Relaxed surfaces of MnRuSn (Pnma)

Miller indices refer to the conventional cell with roughly a = 5.3 Å, b = 4.3 Å, c = 8.8 Å. A slab's termination, or an adsorbate's site, needn't be the most stable one. Unless it was free, the lattice is the bulk crystal's, which may come from another functional.

A (001) slab (8 Mn, 8 Ru and 8 Sn atoms), relaxed in r2SCAN:
24
Lattice="4.3518 0 0 0 5.2773 0 0 0 30.7034" pbc="T T F"
Sn 3.264 1.704 7.267
Ru 3.264 4.32 8.045
Mn 1.088 0.37 8.731
Mn 1.088 2.984 8.965
Ru 3.264 1.657 10.031
Sn 3.264 4.268 10.622
Sn 1.088 0.992 11.551
Ru 1.088 3.619 12.236
Mn 3.264 2.221 12.952
Mn 3.264 4.867 13.455
Ru 1.088 0.97 14.235
Sn 1.088 3.626 14.902
Sn 3.264 1.651 15.801
Ru 3.264 4.307 16.469
Mn 1.088 0.41 17.249
Mn 1.088 3.056 17.752
Ru 3.264 1.658 18.468
Sn 3.264 4.286 19.152
Sn 1.088 1.01 20.082
Ru 1.088 3.62 20.672
Mn 3.264 2.294 21.739
Mn 3.264 4.907 21.972
Ru 1.088 0.958 22.659
Sn 1.088 3.574 23.437

A (101) slab (12 Mn, 12 Ru and 12 Sn atoms), relaxed in r2SCAN with the first 12 atoms held:
36
Lattice="4.3518 0 0 0 10.0591 0 0 0 26.5865" pbc="T T F"
Sn 1.088 9.575 11.703
Ru 3.264 5.493 11.793
Mn 3.264 1.385 11.988
Sn 1.088 3.827 12.146
Mn 1.088 6.818 12.643
Ru 3.264 8.511 13.033
Ru 1.088 1.549 13.554
Mn 3.264 3.241 13.943
Sn 3.264 6.233 14.441
Mn 1.088 8.674 14.599
Ru 1.088 4.566 14.794
Sn 3.264 0.484 14.884
Sn 1.088 6.603 7.142
Sn 1.088 0.838 7.506
Mn 3.264 8.4 7.528
Ru 3.264 2.277 7.879
Mn 1.088 3.873 7.949
Ru 3.264 5.868 8.539
Ru 1.088 8.677 9.056
Mn 3.264 0.325 9.415
Sn 3.264 3.563 10.017
Mn 1.088 5.844 10.064
Ru 1.088 1.766 10.222
Sn 3.264 7.751 10.442
Sn 1.088 2.309 16.145
Ru 3.264 8.293 16.365
Mn 3.264 4.216 16.523
Sn 1.088 6.497 16.569
Mn 1.088 9.734 17.172
Ru 3.264 1.38 17.531
Ru 1.088 4.194 18.047
Mn 3.264 6.186 18.637
Ru 1.088 7.78 18.707
Mn 1.088 1.66 19.058
Sn 3.264 9.22 19.08
Sn 3.264 3.456 19.443

A (100) slab (8 Mn, 8 Ru and 8 Sn atoms), relaxed in r2SCAN:
24
Lattice="4.3518 0 0 0 8.5637 0 0 0 24.2045" pbc="T T F"
Mn 1.088 6.632 7.376
Sn 1.088 3.883 7.754
Ru 1.088 1.17 7.96
Sn 3.264 8.136 8.229
Ru 3.264 5.399 8.6
Mn 3.264 2.439 8.876
Mn 1.088 6.19 9.948
Sn 1.088 0.46 10.443
Ru 1.088 3.191 10.414
Sn 3.264 4.753 11.14
Ru 3.264 7.48 11.141
Mn 3.264 1.896 11.609
Mn 1.088 6.667 12.596
Ru 1.088 1.084 13.063
Sn 1.088 3.811 13.064
Ru 3.264 5.372 13.791
Sn 3.264 8.104 13.762
Mn 3.264 2.374 14.257
Mn 1.088 6.125 15.329
Ru 1.088 3.164 15.605
Sn 1.088 0.428 15.975
Ru 3.264 7.394 16.244
Sn 3.264 4.681 16.45
Mn 3.264 1.932 16.829

A (013) slab (20 Mn, 20 Ru and 20 Sn atoms), relaxed in r2SCAN with the first 20 atoms held:
60
Lattice="5.2773 0 0 0 15.6134 0 0 0 24.7503" pbc="T T F"
Sn 4.247 6.666 10.232
Sn 3.669 14.472 10.232
Ru 4.243 1.558 10.38
Ru 3.673 9.365 10.38
Ru 1.605 2.61 11.984
Ru 1.034 10.417 11.984
Mn 0.385 0.113 12.143
Sn 1.03 5.309 12.131
Mn 2.254 7.919 12.143
Sn 1.608 13.116 12.131
Mn 3.024 0.416 12.607
Sn 4.247 3.027 12.619
Mn 4.892 8.223 12.607
Sn 3.669 10.833 12.619
Ru 3.673 5.726 12.767
Ru 4.243 13.532 12.767
Ru 1.034 6.778 14.371
Ru 1.605 14.585 14.371
Sn 1.03 1.67 14.518
Sn 1.608 9.477 14.518
Sn 1.668 4.917 7.26
Sn 0.971 12.724 7.26
Sn 3.47 2.445 7.522
Mn 0.346 7.503 7.509
Sn 4.446 10.252 7.522
Mn 2.293 15.309 7.509
Ru 0.786 2.349 7.717
Ru 1.852 10.156 7.717
Mn 2.983 7.721 7.84
Mn 4.932 15.528 7.84
Ru 4.311 5.189 8.01
Ru 3.605 12.996 8.01
Ru 1.633 6.278 9.637
Ru 1.005 14.085 9.637
Sn 1.633 1.157 9.833
Mn 0.357 3.811 9.782
Sn 1.006 8.964 9.833
Mn 2.282 11.618 9.782
Mn 2.985 3.981 10.074
Mn 4.931 11.788 10.074
Mn 2.292 4.355 14.677
Mn 0.346 12.162 14.677
Sn 3.645 7.179 14.917
Sn 4.271 14.985 14.917
Mn 4.92 4.525 14.969
Mn 2.996 12.332 14.969
Ru 3.644 2.058 15.114
Ru 4.272 9.865 15.114
Ru 0.966 3.146 16.74
Ru 1.673 10.953 16.74
Mn 2.294 0.615 16.91
Mn 0.345 8.421 16.91
Ru 4.49 5.987 17.033
Ru 3.426 13.793 17.033
Mn 4.931 0.833 17.241
Sn 1.807 5.891 17.229
Mn 2.985 8.64 17.241
Sn 0.832 13.698 17.229
Sn 3.609 3.419 17.49
Sn 4.307 11.226 17.49

A (201) slab (20 Mn, 20 Ru and 20 Sn atoms), relaxed in r2SCAN:
60
Lattice="4.3518 0 0 0 17.9219 0 0 0 27.829" pbc="T T F"
Sn 1.088 17.585 7.351
Mn 1.088 14.841 7.545
Mn 3.264 1.271 8
Ru 3.264 16.324 8.413
Sn 1.088 3.923 8.58
Sn 3.264 13.638 8.701
Ru 1.088 12.112 8.944
Ru 3.264 5.231 9.333
Ru 1.088 1.391 9.53
Sn 1.088 9.501 9.559
Mn 1.088 6.713 9.827
Mn 1.088 16.088 9.893
Mn 3.264 2.899 10.232
Mn 3.264 11.202 10.26
Sn 3.264 17.88 10.606
Ru 3.264 8.449 10.822
Sn 1.088 13.537 11.084
Ru 1.088 4.122 11.415
Ru 3.264 15.246 11.352
Sn 3.264 5.92 11.742
Ru 1.088 10.933 11.949
Sn 1.088 1.537 12.216
Mn 1.088 8.027 12.356
Mn 1.088 16.529 12.452
Mn 3.264 12.563 12.702
Mn 3.264 3.281 12.935
Sn 3.264 9.729 13.153
Ru 3.264 0.174 13.322
Ru 1.088 13.825 13.726
Sn 1.088 5.512 13.808
Sn 3.264 15.521 14.021
Ru 3.264 7.207 14.103
Ru 1.088 2.937 14.506
Sn 1.088 11.303 14.675
Mn 1.088 17.751 14.894
Mn 1.088 8.469 15.126
Mn 3.264 4.504 15.377
Mn 3.264 13.005 15.472
Sn 3.264 1.573 15.613
Ru 3.264 10.099 15.879
Sn 1.088 15.113 16.087
Ru 3.264 16.91 16.414
Ru 1.088 5.786 16.477
Sn 3.264 7.495 16.745
Ru 1.088 12.583 17.006
Sn 1.088 3.152 17.223
Mn 1.088 0.212 17.597
Mn 1.088 9.831 17.568
Mn 3.264 4.944 17.936
Mn 3.264 14.32 18.001
Ru 3.264 1.719 18.299
Sn 3.264 11.531 18.268
Ru 1.088 15.801 18.496
Ru 3.264 8.921 18.884
Sn 1.088 7.394 19.126
Sn 3.264 17.11 19.25
Ru 1.088 4.709 19.416
Mn 1.088 1.84 19.829
Mn 3.264 6.192 20.283
Sn 3.264 3.448 20.477

A (010) slab (12 Mn, 12 Ru and 12 Sn atoms), relaxed in r2SCAN:
36
Lattice="5.2773 0 0 0 8.5637 0 0 0 25.2995" pbc="T T F"
Sn 1.87 0.449 7.024
Sn 4.51 3.834 7.024
Mn 2.033 5.904 7.151
Mn 4.671 6.944 7.151
Ru 4.513 1.115 7.423
Ru 1.875 3.168 7.422
Ru 3.614 5.445 9.267
Ru 0.974 7.4 9.268
Mn 0.534 1.843 9.413
Mn 3.173 2.437 9.412
Sn 0.979 4.686 9.441
Sn 3.616 8.159 9.441
Mn 2.255 6.17 11.475
Mn 4.893 6.675 11.476
Sn 1.641 0.449 11.564
Sn 4.28 3.832 11.563
Ru 4.307 1.146 11.652
Ru 1.668 3.134 11.651
Ru 3.609 5.428 13.648
Ru 0.97 7.416 13.648
Sn 0.998 4.731 13.735
Sn 3.636 8.113 13.736
Mn 0.384 1.888 13.824
Mn 3.022 2.393 13.824
Sn 1.66 0.404 15.859
Sn 4.3 3.877 15.859
Mn 2.105 6.125 15.887
Mn 4.743 6.719 15.887
Ru 4.302 1.163 16.033
Ru 1.664 3.118 16.032
Ru 3.403 5.397 17.876
Ru 0.763 7.45 17.877
Mn 0.606 1.622 18.148
Mn 3.245 2.662 18.149
Sn 0.768 4.731 18.276
Sn 3.406 8.115 18.275

A (210) slab (20 Mn, 20 Ru and 20 Sn atoms), relaxed in r2SCAN with the first 24 atoms held:
60
Lattice="8.5637 0 0 0 10.1785 0 0 0 24.0854" pbc="T T F"
Mn 6.7 2.991 10.021
Mn 6.146 8.08 10.021
Sn 4.704 0.396 10.103
Ru 7.382 0.394 10.107
Ru 5.464 5.483 10.107
Sn 8.142 5.485 10.103
Sn 0.422 1.957 11.726
Ru 3.1 1.959 11.723
Ru 1.182 7.048 11.723
Sn 3.86 7.046 11.726
Mn 1.864 4.452 11.808
Mn 2.418 9.541 11.808
Mn 6.146 1.622 12.278
Mn 6.7 6.712 12.278
Sn 4.704 4.117 12.36
Ru 7.382 4.115 12.363
Ru 5.464 9.205 12.363
Sn 8.142 9.207 12.36
Ru 1.182 0.591 13.979
Sn 3.86 0.589 13.982
Sn 0.422 5.678 13.982
Ru 3.1 5.68 13.979
Mn 2.418 3.084 14.064
Mn 1.864 8.173 14.064
Sn 0.609 4.901 7.158
Sn 3.673 9.99 7.158
Mn 2.297 2.307 7.291
Mn 1.985 7.396 7.291
Ru 3.259 4.845 7.538
Ru 1.022 9.934 7.538
Sn 7.999 1.893 7.657
Mn 6.161 4.394 7.673
Sn 4.846 6.982 7.657
Mn 6.685 9.484 7.673
Ru 5.365 1.809 7.965
Ru 7.481 6.898 7.965
Ru 1.117 3.315 9.517
Sn 3.842 3.316 9.529
Sn 0.439 8.405 9.529
Ru 3.165 8.404 9.517
Mn 1.91 0.759 9.582
Mn 2.372 5.848 9.582
Mn 6.654 0.226 14.503
Mn 6.191 5.316 14.503
Ru 5.399 2.76 14.569
Sn 8.124 2.758 14.556
Sn 4.721 7.848 14.556
Ru 7.446 7.849 14.569
Ru 1.083 4.265 16.121
Ru 3.199 9.355 16.121
Mn 1.879 1.68 16.412
Sn 3.717 4.182 16.429
Mn 2.403 6.769 16.412
Sn 0.565 9.271 16.429
Ru 7.541 1.23 16.548
Ru 5.304 6.319 16.548
Mn 6.579 3.768 16.795
Mn 6.267 8.857 16.795
Sn 4.89 1.174 16.927
Sn 7.955 6.263 16.927

A (012) slab (16 Mn, 16 Ru and 16 Sn atoms, net moment 0.8 μB), relaxed in r2SCAN with the first 18 atoms held:
48
Lattice="5.2773 0 0 0 12.2102 0 0 0 26.5253" pbc="T T F"
Ru 1.605 2.95 11.143
Ru 3.673 6.158 11.302
Sn 4.247 3.483 11.685
Mn 0.385 0.532 11.788
Mn 3.024 0.92 12.183
Sn 1.608 10.18 12.287
Ru 1.034 7.504 12.669
Ru 4.243 10.712 12.828
Sn 3.669 8.037 13.211
Mn 2.254 5.086 13.314
Mn 4.892 5.474 13.709
Sn 1.03 2.524 13.813
Ru 1.605 12.058 14.196
Ru 3.673 3.056 14.354
Sn 4.247 0.381 14.737
Mn 0.385 9.64 14.84
Mn 3.024 10.029 15.235
Sn 1.608 7.078 15.339
Mn 2.291 11.213 7.481
Sn 0.947 8.777 7.645
Mn 4.87 11.85 7.825
Sn 4.448 6.42 8.329
Ru 3.622 9.201 8.311
Ru 1.857 6.376 8.549
Mn 0.378 3.816 8.803
Sn 1.735 1.245 9.033
Mn 3.016 4.043 9.15
Ru 4.374 1.575 9.732
Ru 0.943 10.646 9.695
Sn 3.593 11.103 10.212
Mn 2.265 8.228 10.302
Mn 4.924 8.471 10.549
Sn 1.007 5.637 10.859
Ru 0.965 4.448 15.742
Ru 4.264 7.585 15.854
Sn 3.589 4.918 16.179
Mn 2.236 2.1 16.436
Mn 4.871 2.356 16.666
Sn 0.889 11.628 17.075
Ru 1.66 8.949 17.192
Ru 3.481 12.079 17.236
Mn 0.361 6.54 17.886
Sn 4.276 9.415 17.886
Mn 3.015 6.807 18.192
Ru 4.512 4.189 18.468
Ru 0.948 1.599 18.624
Sn 1.835 4.182 18.744
Sn 3.594 1.704 19.19
